Relaxed structures: Im-3m Li(100) on P4/mmm MnPd(001)

5 cells of Li(100) on 4 of MnPd(001), with [012] along [110]; the film is strained by +3.5% and +3.5% in the plane and −4.5% along its normal. The learned potential PET-MAD placed the film on the substrate, for up to three pairs of terminations. DFT then relaxed up to 6 Å on each side of the interface, with the rest of the substrate held and the rest of the film rigid, and the same atoms of each slab alone.

The interface (Li35Mn32Pd32), relaxed in r2SCAN+rVV10:
99
Lattice="8.0373 0 0 0 8.0373 0 0 0 38.4" pbc="T T F"
Pd 2.009 0 7.276
Pd 6.028 0 7.276
Pd 0 2.009 7.276
Pd 4.019 2.009 7.276
Pd 2.009 4.019 7.276
Pd 6.028 4.019 7.276
Pd 0 6.028 7.276
Pd 4.019 6.028 7.276
Mn 0 0 9.075
Mn 4.019 0 9.075
Mn 2.009 2.009 9.075
Mn 6.028 2.009 9.075
Mn 0 4.019 9.075
Mn 4.019 4.019 9.075
Mn 2.009 6.028 9.075
Mn 6.028 6.028 9.075
Pd 2.009 0 10.875
Pd 6.028 0 10.875
Pd 0 2.009 10.875
Pd 4.019 2.009 10.875
Pd 2.009 4.019 10.875
Pd 6.028 4.019 10.875
Pd 0 6.028 10.875
Pd 4.019 6.028 10.875
Mn 0 0 12.675
Mn 4.019 0 12.675
Mn 2.009 2.009 12.675
Mn 6.028 2.009 12.675
Mn 0 4.019 12.675
Mn 4.019 4.019 12.675
Mn 2.009 6.028 12.675
Mn 6.028 6.028 12.675
Pd 2.009 0 14.474
Pd 6.028 0 14.474
Pd 0 2.009 14.474
Pd 4.019 2.009 14.474
Pd 2.009 4.019 14.474
Pd 6.028 4.019 14.474
Pd 0 6.028 14.474
Pd 4.019 6.028 14.474
Mn 4.017 0 16.268
Mn 2.009 2.009 16.267
Mn 6.028 2.009 16.268
Mn 0.001 4.019 16.267
Mn 4.019 4.02 16.267
Mn 2.009 6.029 16.271
Mn 6.028 6.028 16.267
Mn 0 8.036 16.268
Pd 2.008 0.006 18.08
Pd 6.026 0.003 18.078
Pd 4.02 2.011 18.078
Pd 8.034 2.009 18.078
Pd 2.01 4.013 18.078
Pd 6.029 4.016 18.078
Pd 4.024 6.029 18.078
Pd 8.031 6.026 18.079
Mn 2.01 6.026 19.84
Mn 4.026 0.015 19.876
Mn 8.02 0.007 19.876
Mn 2.008 2.014 19.887
Mn 6.027 2.012 19.904
Mn 4.033 4.011 19.879
Mn 8.03 4.003 19.88
Mn 6.027 6.027 19.887
Li 1.982 0.012 21.856
Li 2.037 4.017 21.887
Li 8.031 6 21.869
Li 4.029 6.054 21.875
Li 6.015 0.001 22.025
Li 4.012 2.02 22.037
Li 8.033 1.997 22.035
Li 6.037 4.024 22.049
Li 1.995 2.006 24.143
Li 6.037 6.08 24.151
Li 0.477 4.313 24.289
Li 3.722 4.548 24.311
Li 0.335 7.526 24.253
Li 3.469 7.709 24.265
Li 5.984 1.975 24.472
Li 0.327 1.185 26.457
Li 3.542 2.792 26.457
Li 6.757 4.4 26.457
Li 1.935 6.007 26.457
Li 5.149 7.614 26.457
Li 2.736 0.383 28.072
Li 5.951 1.991 28.072
Li 1.129 3.598 28.072
Li 4.344 5.206 28.072
Li 7.559 6.813 28.072
Li 0.325 1.193 29.649
Li 3.54 2.8 29.649
Li 6.755 4.408 29.649
Li 1.933 6.016 29.649
Li 5.147 7.623 29.649
Li 2.733 0.391 31.404
Li 5.948 1.998 31.404
Li 1.125 3.605 31.404
Li 4.34 5.213 31.404
Li 7.555 6.82 31.404

The strained slab of Im-3m Li(100) alone (Li35), relaxed in r2SCAN+rVV10:
35
Lattice="8.0373 0 0 0 8.0373 0 0 0 23.04" pbc="T T F"
Li 2.711 0.39 6.572
Li 5.926 1.998 6.572
Li 1.104 3.605 6.572
Li 4.319 5.213 6.572
Li 7.534 6.82 6.572
Li 0.303 1.192 8.327
Li 3.518 2.8 8.327
Li 6.733 4.407 8.327
Li 1.911 6.015 8.327
Li 5.126 7.622 8.327
Li 2.716 0.383 9.904
Li 5.931 1.991 9.904
Li 1.108 3.598 9.904
Li 4.323 5.206 9.904
Li 7.538 6.813 9.904
Li 0.306 1.185 11.522
Li 3.521 2.792 11.522
Li 6.736 4.4 11.522
Li 1.913 6.007 11.522
Li 5.128 7.614 11.522
Li 2.715 0.383 13.136
Li 5.93 1.991 13.136
Li 1.108 3.598 13.136
Li 4.322 5.206 13.136
Li 7.537 6.813 13.136
Li 0.304 1.193 14.714
Li 3.519 2.8 14.714
Li 6.734 4.408 14.714
Li 1.911 6.016 14.714
Li 5.126 7.623 14.714
Li 2.711 0.391 16.468
Li 5.926 1.998 16.468
Li 1.104 3.605 16.468
Li 4.319 5.213 16.468
Li 7.534 6.82 16.468

The interface (Li35Mn32Pd32), relaxed in r2SCAN+rVV10:
99
Lattice="8.0373 0 0 0 8.0373 0 0 0 38.4" pbc="T T F"
Mn 0 0 7.415
Mn 4.019 0 7.415
Mn 2.009 2.009 7.415
Mn 6.028 2.009 7.415
Mn 0 4.019 7.415
Mn 4.019 4.019 7.415
Mn 2.009 6.028 7.415
Mn 6.028 6.028 7.415
Pd 2.009 0 9.215
Pd 6.028 0 9.215
Pd 0 2.009 9.215
Pd 4.019 2.009 9.215
Pd 2.009 4.019 9.215
Pd 6.028 4.019 9.215
Pd 0 6.028 9.215
Pd 4.019 6.028 9.215
Mn 0 0 11.015
Mn 4.019 0 11.015
Mn 2.009 2.009 11.015
Mn 6.028 2.009 11.015
Mn 0 4.019 11.015
Mn 4.019 4.019 11.015
Mn 2.009 6.028 11.015
Mn 6.028 6.028 11.015
Pd 2.009 0 12.815
Pd 6.028 0 12.815
Pd 0 2.009 12.815
Pd 4.019 2.009 12.815
Pd 2.009 4.019 12.815
Pd 6.028 4.019 12.815
Pd 0 6.028 12.815
Pd 4.019 6.028 12.815
Mn 0 0 14.614
Mn 4.019 0 14.614
Mn 2.009 2.009 14.614
Mn 6.028 2.009 14.614
Mn 0 4.019 14.614
Mn 4.019 4.019 14.614
Mn 2.009 6.028 14.614
Mn 6.028 6.028 14.614
Pd 2.009 0 16.411
Pd 6.028 0 16.403
Pd 4.018 2.01 16.406
Pd 8.036 2.008 16.406
Pd 2.009 4.018 16.403
Pd 6.028 4.019 16.405
Pd 0 6.027 16.405
Pd 4.019 6.028 16.405
Mn 4.03 0.001 18.249
Mn 6.025 2.012 18.249
Mn 4.02 4.02 18.25
Mn 2.01 6.017 18.247
Mn 8.027 8.034 18.249
Mn 2.006 2.021 18.251
Mn 8.034 4.016 18.25
Mn 6.031 6.026 18.25
Pd 2.01 8.033 19.93
Pd 4.025 2.022 19.974
Pd 8.02 2.013 19.976
Pd 2.007 4.025 19.992
Pd 6.026 4.021 19.99
Pd 4.031 6.021 19.975
Pd 8.033 6.012 19.979
Pd 6.03 8.035 19.992
Li 4.002 0.011 21.577
Li 1.987 1.991 21.552
Li 2.031 6.059 21.611
Li 0.029 8.006 21.586
Li 6.007 2.015 21.706
Li 4.012 4.032 21.715
Li 8.027 3.998 21.723
Li 6.039 6.027 21.734
Li 6.048 0.069 23.898
Li 2.009 3.984 23.891
Li 0.349 1.506 23.976
Li 3.45 1.621 23.97
Li 0.464 6.284 24.071
Li 3.715 6.563 24.078
Li 5.937 3.974 24.211
Li 5.081 1.59 26.225
Li 0.259 3.197 26.225
Li 3.473 4.805 26.225
Li 6.688 6.412 26.225
Li 1.866 8.02 26.225
Li 7.49 0.788 27.84
Li 2.668 2.396 27.84
Li 5.883 4.003 27.84
Li 1.06 5.611 27.84
Li 4.275 7.218 27.84
Li 5.079 1.598 29.417
Li 0.256 3.206 29.417
Li 3.471 4.813 29.417
Li 6.686 6.42 29.417
Li 1.864 8.028 29.417
Li 7.486 0.795 31.172
Li 2.664 2.403 31.172
Li 5.879 4.01 31.172
Li 1.056 5.618 31.172
Li 4.271 7.225 31.172
